Relaxed point defects in Al2SiBeN4 (I-4)

Each is one defect in a periodic cell, named by the atoms that it adds and removes. Nearby atoms may have rearranged, and its site needn't be the most stable one. Unless it was free, the lattice is the bulk crystal's, which may come from another functional.

One interstitial H atom (Al10Be5HN20Si5, net moment 1 μB), relaxed in r2SCAN with the lattice free:
41
Lattice="6.3396 -2.1086 -4.1899 2.1277 6.3514 -4.181 6.3878 -2.0756 4.2457" pbc="T T T"
Al 8.473 2.161 -6.246
N 7.421 1.005 -5.205
N 5.263 3.293 -5.19
N 9.527 3.303 -5.164
Al 6.335 -2.085 -4.176
Si 8.449 0.04 -4.159
Al 6.364 2.168 -4.161
Si 4.24 4.271 -4.154
Al 10.609 2.103 -4.126
N 7.483 -1.008 -3.125
N 5.21 1.06 -3.142
N 9.376 1.079 -3.11
N 13.71 1.096 -3.092
N 3.27 3.231 -3.128
N 7.529 3.257 -3.112
N 5.217 5.311 -3.117
Be 12.307 1.824 -2.424
Al 6.426 0.12 -2.073
Al 10.611 0.091 -2.076
Be 4.251 2.155 -2.083
Be 8.472 -2.067 -2.045
Be 8.48 2.169 -2.027
Al 6.376 4.286 -2.049
H 4.959 -1.604 -1.46
N 5.332 3.109 -1.053
N 11.637 -3.032 -0.978
N 9.575 -1.073 -0.988
N 3.171 1.181 -0.992
N 7.416 1.229 -0.958
N 9.597 3.153 -0.958
N 5.478 -0.976 -0.857
Si 10.614 -2.043 0.049
Si 6.462 -2.086 0.129
Al 4.229 0.085 0.102
Al 8.512 0.081 0.068
Si 6.331 2.19 0.081
N 9.621 -3.077 1.062
N 7.394 -1.02 1.129
N 5.416 1.086 1.11
Al 8.534 -2.053 2.186
Be 6.384 0.051 2.165
